Relaxed structures from a DFT study of SiHCH2CHCH2 adsorbed on Si-terminated IrSi(011) (axes b < a < c)

They can include metastable forms and reference structures, such as a clean host or a free molecule. Learned potentials proposed many of the starting structures, and made any amorphous part.

A slab (C3H6Ir48Si49), relaxed in rev-vdW-DF2 with the first 48 atoms held:
106
Lattice="13.176 0 0 -5.5698 11.9409 0 0 0 25" pbc="T T F"
Si 6.923 2.416 6
Si -0.296 2.818 6
Si 2.237 5.401 6
Si 8.194 5.803 6
Si -2.449 8.386 6
Si 3.507 8.788 6
Si 6.04 11.371 6
Si -1.179 11.774 6
Ir 0.398 0.6 6.788
Ir 4.62 2.107 6.788
Ir 8.888 3.585 6.788
Ir -0.066 5.092 6.788
Ir 4.201 6.571 6.788
Ir 8.423 8.078 6.788
Ir -0.485 9.556 6.788
Ir 3.737 11.063 6.788
Ir 6.696 0.194 7.05
Ir 10.963 1.672 7.05
Ir 2.009 3.179 7.05
Ir 6.277 4.657 7.05
Ir -2.677 6.164 7.05
Ir 1.59 7.643 7.05
Ir 5.812 9.15 7.05
Ir -3.096 10.628 7.05
Si 2.703 0.961 7.837
Si 8.66 1.364 7.837
Si 11.193 3.947 7.837
Si 3.973 4.349 7.837
Si 6.506 6.932 7.837
Si -0.713 7.334 7.837
Si 1.82 9.917 7.837
Si 7.777 10.319 7.837
Si 12.434 0.724 8.916
Si 5.215 1.126 8.916
Si 7.747 3.709 8.916
Si 0.528 4.111 8.916
Si 3.061 6.694 8.916
Si 9.018 7.096 8.916
Si -1.625 9.68 8.916
Si 4.331 10.082 8.916
Ir 10.131 0.415 9.704
Ir 1.222 1.894 9.704
Ir 5.444 3.401 9.704
Ir 9.712 4.879 9.704
Ir 0.758 6.386 9.704
Ir 5.025 7.864 9.704
Ir -3.929 9.371 9.704
Ir 0.339 10.849 9.704
Ir 7.519 1.503 9.903
Ir -1.381 2.968 9.914
Ir 7.118 5.949 9.893
Ir -1.853 7.469 9.906
Ir 2.435 8.972 9.947
Ir 6.639 10.449 9.934
Ir -2.264 11.921 9.912
Ir 2.859 4.517 9.982
Si 3.507 2.263 10.735
Si 9.502 2.647 10.728
Si -1.19 5.248 10.721
Si 4.854 5.648 10.713
Si 7.331 8.225 10.69
Si 0.115 8.623 10.725
Si 2.63 11.242 10.701
Si -4.546 11.597 10.729
Si 5.213 11.395 11.845
Si 0.065 2.08 11.883
Si 6.102 2.421 11.875
Si 8.547 5.066 11.866
Si 1.354 5.384 11.864
Si 3.881 7.996 11.867
Si -3.269 8.428 11.868
Si -0.812 11.036 11.88
Ir 6.849 0.187 12.529
Ir 6.226 4.787 12.517
Ir -2.582 6.205 12.543
Ir 1.529 7.744 12.518
Ir 10.93 1.781 12.579
Ir 2.11 3.173 12.586
Ir 5.87 9.177 12.626
Ir -3.114 10.753 12.595
Ir 7.941 7.262 12.742
Ir 4.175 1.28 12.773
Ir 8.328 2.822 12.77
Ir -0.559 4.263 12.78
Ir 3.532 5.754 12.755
Ir -1.045 8.796 12.79
Ir 7.447 11.762 12.756
Ir 3.266 10.182 12.927
Si 9.055 0.591 13.397
Si 1.81 0.985 13.417
Si 4.391 3.561 13.408
Si 10.292 3.99 13.407
Si -0.348 6.549 13.405
Si 8.193 9.52 13.398
Si 0.926 9.933 13.433
Si 5.691 6.898 13.576
Si 4.876 9.77 14.679
C 3.494 6.476 14.813
H 2.759 7.291 14.859
H 3.095 5.602 15.348
C 4.859 6.954 15.295
H 5.326 10.997 15.419
H 5.334 6.201 15.947
C 4.85 8.343 15.94
H 5.783 8.503 16.515
H 4.019 8.453 16.659

A slab (C3H6Ir48Si49), relaxed in rev-vdW-DF2 with the first 48 atoms held:
106
Lattice="13.176 0 0 -5.5698 11.9409 0 0 0 25" pbc="T T F"
Si 6.923 2.416 6
Si -0.296 2.818 6
Si 2.237 5.401 6
Si 8.194 5.803 6
Si -2.449 8.386 6
Si 3.507 8.788 6
Si 6.04 11.371 6
Si -1.179 11.774 6
Ir 0.398 0.6 6.788
Ir 4.62 2.107 6.788
Ir 8.888 3.585 6.788
Ir -0.066 5.092 6.788
Ir 4.201 6.571 6.788
Ir 8.423 8.078 6.788
Ir -0.485 9.556 6.788
Ir 3.737 11.063 6.788
Ir 6.696 0.194 7.05
Ir 10.963 1.672 7.05
Ir 2.009 3.179 7.05
Ir 6.277 4.657 7.05
Ir -2.677 6.164 7.05
Ir 1.59 7.643 7.05
Ir 5.812 9.15 7.05
Ir -3.096 10.628 7.05
Si 2.703 0.961 7.837
Si 8.66 1.364 7.837
Si 11.193 3.947 7.837
Si 3.973 4.349 7.837
Si 6.506 6.932 7.837
Si -0.713 7.334 7.837
Si 1.82 9.917 7.837
Si 7.777 10.319 7.837
Si 12.434 0.724 8.916
Si 5.215 1.126 8.916
Si 7.747 3.709 8.916
Si 0.528 4.111 8.916
Si 3.061 6.694 8.916
Si 9.018 7.096 8.916
Si -1.625 9.68 8.916
Si 4.331 10.082 8.916
Ir 10.131 0.415 9.704
Ir 1.222 1.894 9.704
Ir 5.444 3.401 9.704
Ir 9.712 4.879 9.704
Ir 0.758 6.386 9.704
Ir 5.025 7.864 9.704
Ir -3.929 9.371 9.704
Ir 0.339 10.849 9.704
Ir -1.365 2.983 9.901
Ir 2.809 4.455 9.894
Ir 7.126 5.968 9.884
Ir -1.855 7.472 9.918
Ir 2.436 8.952 9.904
Ir 6.634 10.443 9.93
Ir -2.258 11.937 9.922
Ir 7.545 1.521 9.966
Si 4.825 5.649 10.588
Si 9.531 2.663 10.689
Si -1.195 5.261 10.749
Si 0.124 8.637 10.715
Si -4.55 11.599 10.744
Si 3.512 2.257 10.787
Si 7.271 8.241 10.796
Si 2.621 11.22 10.758
Si 8.622 5.131 11.806
Si 1.371 5.422 11.849
Si 0.09 2.108 11.887
Si 6.073 2.44 11.902
Si 3.962 8.061 11.927
Si -3.273 8.446 11.896
Si -0.803 11.12 11.907
Si 5.248 11.364 11.9
Ir 6.311 4.77 12.407
Ir 10.925 1.807 12.512
Ir 3.619 5.774 12.522
Ir 1.591 7.778 12.497
Ir 6.831 0.253 12.631
Ir 2.142 3.234 12.585
Ir -2.543 6.235 12.627
Ir -3.101 10.786 12.607
Ir 5.935 9.158 12.721
Ir -0.514 4.302 12.808
Ir 7.971 7.265 12.817
Ir -1.019 8.825 12.767
Ir 3.298 10.247 12.813
Ir 7.469 11.803 12.786
Ir 4.198 1.393 12.879
Ir 8.331 2.822 12.869
Si 9.091 0.583 13.441
Si 1.836 1.038 13.43
Si 10.348 3.997 13.381
Si -0.282 6.604 13.41
Si 0.953 9.966 13.39
Si 8.191 9.551 13.451
Si 4.362 3.779 13.653
Si 5.557 6.789 13.654
Si 7.386 4.299 14.495
H 8.319 5.339 15.06
C 4.819 4.505 15.426
C 5.001 6.071 15.395
H 4.038 6.562 15.611
C 6.135 3.81 15.832
H 6.016 2.715 15.87
H 4.018 4.254 16.144
H 5.697 6.371 16.2
H 6.488 4.154 16.821

A slab (C3H6Ir48Si49), relaxed in rev-vdW-DF2 with the first 48 atoms held:
106
Lattice="13.176 0 0 -5.5698 11.9409 0 0 0 25" pbc="T T F"
Si 6.923 2.416 6
Si -0.296 2.818 6
Si 2.237 5.401 6
Si 8.194 5.803 6
Si -2.449 8.386 6
Si 3.507 8.788 6
Si 6.04 11.371 6
Si -1.179 11.774 6
Ir 0.398 0.6 6.788
Ir 4.62 2.107 6.788
Ir 8.888 3.585 6.788
Ir -0.066 5.092 6.788
Ir 4.201 6.571 6.788
Ir 8.423 8.078 6.788
Ir -0.485 9.556 6.788
Ir 3.737 11.063 6.788
Ir 6.696 0.194 7.05
Ir 10.963 1.672 7.05
Ir 2.009 3.179 7.05
Ir 6.277 4.657 7.05
Ir -2.677 6.164 7.05
Ir 1.59 7.643 7.05
Ir 5.812 9.15 7.05
Ir -3.096 10.628 7.05
Si 2.703 0.961 7.837
Si 8.66 1.364 7.837
Si 11.193 3.947 7.837
Si 3.973 4.349 7.837
Si 6.506 6.932 7.837
Si -0.713 7.334 7.837
Si 1.82 9.917 7.837
Si 7.777 10.319 7.837
Si 12.434 0.724 8.916
Si 5.215 1.126 8.916
Si 7.747 3.709 8.916
Si 0.528 4.111 8.916
Si 3.061 6.694 8.916
Si 9.018 7.096 8.916
Si -1.625 9.68 8.916
Si 4.331 10.082 8.916
Ir 10.131 0.415 9.704
Ir 1.222 1.894 9.704
Ir 5.444 3.401 9.704
Ir 9.712 4.879 9.704
Ir 0.758 6.386 9.704
Ir 5.025 7.864 9.704
Ir -3.929 9.371 9.704
Ir 0.339 10.849 9.704
Ir 7.517 1.492 9.903
Ir 7.117 5.962 9.911
Ir -1.858 7.469 9.914
Ir 2.429 8.943 9.913
Ir -2.25 11.927 9.895
Ir 11.787 2.962 9.97
Ir 2.838 4.483 9.955
Ir 6.662 10.485 9.964
Si 3.508 2.264 10.73
Si 9.484 2.653 10.714
Si -1.186 5.267 10.721
Si 4.84 5.634 10.713
Si 0.134 8.618 10.724
Si 2.619 11.223 10.723
Si -4.514 11.62 10.675
Si 7.299 8.24 10.759
Si 0.114 2.047 11.883
Si 6.136 2.456 11.873
Si 8.596 5.093 11.876
Si 1.426 5.442 11.864
Si 3.903 8.069 11.883
Si -3.269 8.417 11.882
Si -0.818 11.051 11.87
Si 5.2 11.415 11.855
Ir -3.148 10.76 12.505
Ir 6.803 0.246 12.558
Ir 6.294 4.783 12.56
Ir -2.548 6.226 12.605
Ir 1.588 7.781 12.562
Ir 5.92 9.182 12.625
Ir 2.062 3.232 12.659
Ir -0.53 4.295 12.739
Ir 3.672 5.795 12.741
Ir 4.14 1.292 12.759
Ir 11.016 1.768 12.847
Ir 8.398 2.832 12.791
Ir 7.978 7.272 12.808
Ir -1.026 8.811 12.769
Ir 3.272 10.265 12.779
Ir 7.41 11.703 12.794
Si 9.03 0.586 13.421
Si 4.414 3.559 13.368
Si 10.328 4.03 13.436
Si -0.292 6.575 13.391
Si 5.626 6.966 13.409
Si 0.938 9.972 13.401
Si 8.203 9.536 13.456
Si 1.861 0.935 13.605
Si 12.017 0.715 14.739
C 1.557 3.184 14.791
H 0.568 3.661 14.903
C 1.502 1.736 15.304
H 2.281 3.814 15.323
H 5.518 11.797 15.555
C 0.166 1.352 15.949
H 2.341 1.545 15.994
H 0.303 0.478 16.614
H -0.22 2.166 16.59

A slab (C3H6Ir48Si49), relaxed in rev-vdW-DF2 with the first 48 atoms held:
106
Lattice="13.176 0 0 -5.5698 11.9409 0 0 0 25" pbc="T T F"
Si 6.923 2.416 6
Si -0.296 2.818 6
Si 2.237 5.401 6
Si 8.194 5.803 6
Si -2.449 8.386 6
Si 3.507 8.788 6
Si 6.04 11.371 6
Si -1.179 11.774 6
Ir 0.398 0.6 6.788
Ir 4.62 2.107 6.788
Ir 8.888 3.585 6.788
Ir -0.066 5.092 6.788
Ir 4.201 6.571 6.788
Ir 8.423 8.078 6.788
Ir -0.485 9.556 6.788
Ir 3.737 11.063 6.788
Ir 6.696 0.194 7.05
Ir 10.963 1.672 7.05
Ir 2.009 3.179 7.05
Ir 6.277 4.657 7.05
Ir -2.677 6.164 7.05
Ir 1.59 7.643 7.05
Ir 5.812 9.15 7.05
Ir -3.096 10.628 7.05
Si 2.703 0.961 7.837
Si 8.66 1.364 7.837
Si 11.193 3.947 7.837
Si 3.973 4.349 7.837
Si 6.506 6.932 7.837
Si -0.713 7.334 7.837
Si 1.82 9.917 7.837
Si 7.777 10.319 7.837
Si 12.434 0.724 8.916
Si 5.215 1.126 8.916
Si 7.747 3.709 8.916
Si 0.528 4.111 8.916
Si 3.061 6.694 8.916
Si 9.018 7.096 8.916
Si -1.625 9.68 8.916
Si 4.331 10.082 8.916
Ir 10.131 0.415 9.704
Ir 1.222 1.894 9.704
Ir 5.444 3.401 9.704
Ir 9.712 4.879 9.704
Ir 0.758 6.386 9.704
Ir 5.025 7.864 9.704
Ir -3.929 9.371 9.704
Ir 0.339 10.849 9.704
Ir 7.52 1.493 9.914
Ir -1.38 2.966 9.905
Ir 2.835 4.481 9.913
Ir -1.859 7.468 9.898
Ir 2.427 8.942 9.905
Ir 6.638 10.465 9.927
Ir -2.256 11.93 9.894
Ir 7.131 5.991 9.968
Si 3.508 2.263 10.737
Si 9.503 2.634 10.726
Si -1.169 5.242 10.716
Si 4.827 5.626 10.715
Si 7.32 8.271 10.72
Si 0.122 8.618 10.707
Si 2.623 11.212 10.737
Si -4.542 11.607 10.692
Si 5.198 11.409 11.849
Si 0.086 2.105 11.879
Si 6.103 2.409 11.885
Si 8.547 5.012 11.863
Si 1.404 5.404 11.871
Si 3.898 8.008 11.88
Si -3.339 8.4 11.902
Si -0.802 11.039 11.868
Ir 6.228 4.719 12.546
Ir -2.565 6.176 12.504
Ir 1.562 7.763 12.519
Ir 5.893 9.208 12.534
Ir -3.125 10.741 12.493
Ir 6.823 0.206 12.585
Ir 10.954 1.793 12.564
Ir 2.133 3.197 12.582
Ir 3.629 5.777 12.714
Ir -1.06 8.783 12.749
Ir 7.442 11.778 12.701
Ir 4.157 1.262 12.776
Ir 8.348 2.8 12.785
Ir -0.526 4.28 12.789
Ir 7.901 7.13 12.759
Ir 3.284 10.234 12.801
Si 9.074 0.577 13.421
Si 1.812 0.964 13.397
Si 4.377 3.543 13.424
Si 10.321 3.973 13.4
Si -0.315 6.567 13.381
Si 0.928 9.932 13.392
Si 8.14 9.603 13.499
Si 5.597 6.827 13.625
C 8.492 7.495 14.845
H 9.561 7.258 14.9
Si 5.415 8.762 14.854
C 8.221 8.931 15.278
H 7.916 6.734 15.396
H 4.088 9.052 15.489
H -4.117 9.356 15.853
C 6.881 9.165 15.985
H 6.793 10.224 16.286
H 6.805 8.558 16.906

A slab (C3H6Ir48Si49), relaxed in rev-vdW-DF2 with the first 48 atoms held:
106
Lattice="13.176 0 0 -5.5698 11.9409 0 0 0 25" pbc="T T F"
Si 6.923 2.416 6
Si -0.296 2.818 6
Si 2.237 5.401 6
Si 8.194 5.803 6
Si -2.449 8.386 6
Si 3.507 8.788 6
Si 6.04 11.371 6
Si -1.179 11.774 6
Ir 0.398 0.6 6.788
Ir 4.62 2.107 6.788
Ir 8.888 3.585 6.788
Ir -0.066 5.092 6.788
Ir 4.201 6.571 6.788
Ir 8.423 8.078 6.788
Ir -0.485 9.556 6.788
Ir 3.737 11.063 6.788
Ir 6.696 0.194 7.05
Ir 10.963 1.672 7.05
Ir 2.009 3.179 7.05
Ir 6.277 4.657 7.05
Ir -2.677 6.164 7.05
Ir 1.59 7.643 7.05
Ir 5.812 9.15 7.05
Ir -3.096 10.628 7.05
Si 2.703 0.961 7.837
Si 8.66 1.364 7.837
Si 11.193 3.947 7.837
Si 3.973 4.349 7.837
Si 6.506 6.932 7.837
Si -0.713 7.334 7.837
Si 1.82 9.917 7.837
Si 7.777 10.319 7.837
Si 12.434 0.724 8.916
Si 5.215 1.126 8.916
Si 7.747 3.709 8.916
Si 0.528 4.111 8.916
Si 3.061 6.694 8.916
Si 9.018 7.096 8.916
Si -1.625 9.68 8.916
Si 4.331 10.082 8.916
Ir 10.131 0.415 9.704
Ir 1.222 1.894 9.704
Ir 5.444 3.401 9.704
Ir 9.712 4.879 9.704
Ir 0.758 6.386 9.704
Ir 5.025 7.864 9.704
Ir -3.929 9.371 9.704
Ir 0.339 10.849 9.704
Ir 7.527 1.507 9.916
Ir 7.113 5.954 9.916
Ir -1.85 7.484 9.904
Ir 2.426 8.947 9.915
Ir 6.636 10.456 9.91
Ir -2.263 11.922 9.9
Ir -1.356 3.017 9.975
Ir 2.836 4.471 9.963
Si 3.526 2.251 10.718
Si -1.178 5.294 10.702
Si 4.833 5.631 10.743
Si 7.314 8.242 10.737
Si 0.132 8.629 10.74
Si 2.627 11.23 10.733
Si -4.551 11.605 10.722
Si 9.515 2.641 10.753
Si 0.138 2.1 11.889
Si 6.123 2.49 11.875
Si 8.584 5.093 11.88
Si 1.452 5.453 11.853
Si 3.9 8.09 11.881
Si -3.245 8.436 11.88
Si -0.792 11.095 11.874
Si 5.236 11.439 11.88
Ir -2.518 6.204 12.542
Ir 6.829 0.274 12.573
Ir 10.978 1.815 12.618
Ir 6.292 4.816 12.617
Ir 1.587 7.792 12.587
Ir 5.956 9.219 12.583
Ir -3.096 10.777 12.553
Ir 4.16 1.344 12.785
Ir 8.361 2.855 12.804
Ir 2.101 3.264 12.827
Ir 3.681 5.842 12.784
Ir 7.998 7.289 12.785
Ir -1.012 8.846 12.795
Ir 3.295 10.278 12.786
Ir 7.484 11.809 12.755
Ir -0.525 4.266 12.903
Si 9.088 0.615 13.415
Si 4.439 3.603 13.438
Si -0.309 6.619 13.378
Si 5.65 7.012 13.409
Si 8.208 9.575 13.41
Si 0.966 10.001 13.406
Si 10.317 4.009 13.454
Si 1.865 0.965 13.585
Si 1.005 4.066 14.703
H 1.458 5.304 15.424
C 1.859 0.788 15.724
H -0.272 0.965 15.707
H -3.733 11.637 15.735
C 0.669 1.484 15.929
H 2.801 1.243 16.047
C 0.613 2.891 16.241
H -0.369 3.225 16.604
H 1.413 3.202 16.931
